Relaxed structures: ScAs on BP(001)

The contact is strained to fit the semiconductor's face, in one or more orientations, and the learned potential PET-MAD chose the terminations. DFT then relaxed each cell, with the semiconductor's middle held.

A periodic cell with two interfaces (As20B54P60Sc25), relaxed in r2SCAN:
159
Lattice="-6.4092 0 0 -3.2046 -9.6138 0 -3.0735 0.0058 36.9353" pbc="T T T"
B -6.409 -6.409 0
B -3.205 -6.409 0
B -6.409 -3.205 0
B -3.205 -3.205 0
B -3.205 0 0
B 0 0 0
P -6.409 -8.011 1.133
P -3.205 -8.011 1.133
P -6.409 -4.807 1.133
P -3.205 -4.807 1.133
P -6.409 -1.602 1.133
P -3.205 -1.602 1.133
B -8.012 -8.011 2.266
B -4.807 -8.011 2.266
B -8.011 -4.807 2.266
B -4.807 -4.807 2.266
B -4.807 -1.602 2.266
B -1.602 -1.602 2.266
P -8.011 -6.409 3.399
P -4.807 -6.409 3.399
P -4.807 -3.205 3.399
P -1.602 -3.205 3.399
P -4.807 0 3.399
P -1.602 0 3.399
B -6.409 -6.409 4.533
B -3.205 -6.41 4.541
B -6.409 -3.203 4.538
B -3.204 -3.206 4.538
B -6.409 0 4.541
B -3.204 -0.001 4.533
P -6.409 -8.012 5.662
P -3.205 -8.012 5.68
P -6.406 -4.808 5.668
P -3.203 -4.809 5.676
P -6.408 -1.6 5.677
P -3.201 -1.601 5.668
B -7.997 -8.012 6.805
B -4.823 -8.012 6.815
B -8.002 -4.802 6.807
B -4.811 -4.816 6.814
B -4.796 -1.608 6.807
B -1.607 -1.594 6.816
P -7.998 -6.407 7.934
P -8.001 -3.195 7.941
P -4.796 -3.215 7.94
P -4.793 -0.003 7.934
P -4.818 -9.603 7.959
P -4.818 -6.42 7.958
B -9.598 -9.598 9.059
B -6.425 -6.395 9.132
B -3.19 -6.428 9.058
B -6.396 -3.175 9.083
B -3.192 -3.236 9.084
B -3.22 -0.014 9.133
P -9.577 -8.013 10.208
P -3.159 -4.861 10.2
P -6.381 -4.745 10.244
P -3.178 -1.665 10.245
P -6.366 -1.552 10.199
P -6.419 -8.01 10.295
Sc -7.922 -6.161 11.918
Sc -4.718 -0.237 11.912
Sc -4.712 -4.165 12.205
Sc -7.917 -2.234 12.208
Sc -4.71 -8.006 12.282
As -8.895 -8.009 13.701
As -5.775 -6.066 13.671
As -8.907 -4.209 13.668
As -5.703 -2.192 13.668
As -2.571 -0.331 13.67
Sc -6.786 -8.006 15.331
Sc -3.581 -6.098 15.3
Sc -6.779 -4.133 15.319
Sc -3.576 -2.265 15.317
Sc -6.786 -0.302 15.301
As -4.621 -8.007 16.912
As -7.826 -6.074 16.898
As -4.621 -4.168 16.91
As -7.826 -2.231 16.91
As -4.621 -0.323 16.899
Sc -8.872 -8.006 18.512
Sc -5.673 -6.085 18.515
Sc -8.876 -4.157 18.515
Sc -5.671 -2.24 18.515
Sc -2.468 -0.309 18.516
As -6.731 -8.004 20.139
As -9.919 -6.087 20.124
As -6.725 -4.165 20.129
As -3.52 -2.232 20.128
As -6.715 -0.306 20.124
Sc -4.566 -8.003 21.719
Sc -7.767 -6.076 21.728
Sc -4.558 -4.171 21.705
Sc -7.761 -2.221 21.707
Sc -4.564 -0.314 21.727
As -5.608 -6.083 23.345
As -8.817 -4.111 23.339
As -5.612 -2.278 23.337
As -2.406 -0.309 23.344
As -8.86 -8.001 23.407
Sc -6.669 -8.001 24.936
Sc -9.81 -5.959 24.897
Sc -6.606 -0.426 24.893
Sc -6.654 -4.217 24.969
Sc -3.449 -2.169 24.973
P -7.818 -6.293 26.615
P -4.613 -0.105 26.613
P -4.681 -3.567 26.682
P -7.888 -2.836 26.686
P -11.133 -9.156 26.891
P -4.723 -6.853 26.892
B -9.423 -9.582 27.828
B -9.422 -6.429 27.83
B -9.487 -3.188 27.806
B -6.281 -3.212 27.803
B -6.327 -9.58 27.911
B -6.327 -6.433 27.911
P -9.46 -4.805 28.946
P -6.255 -1.593 28.943
P -9.407 -8.006 29.006
P -6.299 -4.799 28.982
P -3.095 -1.599 28.982
P -6.349 -8.006 29.069
B -11.074 -8.006 30.11
B -7.885 -4.815 30.128
B -4.67 -4.787 30.093
B -7.875 -1.611 30.091
B -4.681 -1.583 30.128
B -7.892 -8.006 30.212
P -11.078 -6.395 31.245
P -7.879 -3.202 31.25
P -4.675 -3.195 31.25
P -7.873 -0.003 31.245
P -7.886 -6.393 31.291
P -4.682 -0.005 31.291
B -9.488 -6.397 32.407
B -6.272 -6.399 32.4
B -9.482 -3.197 32.392
B -6.278 -3.201 32.393
B -6.284 0 32.407
B -3.067 0.001 32.4
P -9.483 -8.006 33.536
P -6.278 -8.006 33.536
P -9.483 -4.801 33.536
P -6.278 -4.801 33.536
P -9.483 -1.597 33.536
P -6.278 -1.597 33.536
B -11.085 -8.006 34.669
B -7.88 -8.006 34.669
B -7.88 -4.801 34.669
B -4.676 -4.801 34.669
B -7.88 -1.597 34.669
B -4.676 -1.597 34.669
P -11.085 -6.403 35.802
P -7.88 -6.403 35.802
P -7.88 -3.199 35.802
P -4.676 -3.199 35.802
P -7.88 0.006 35.802
P -4.676 0.006 35.802
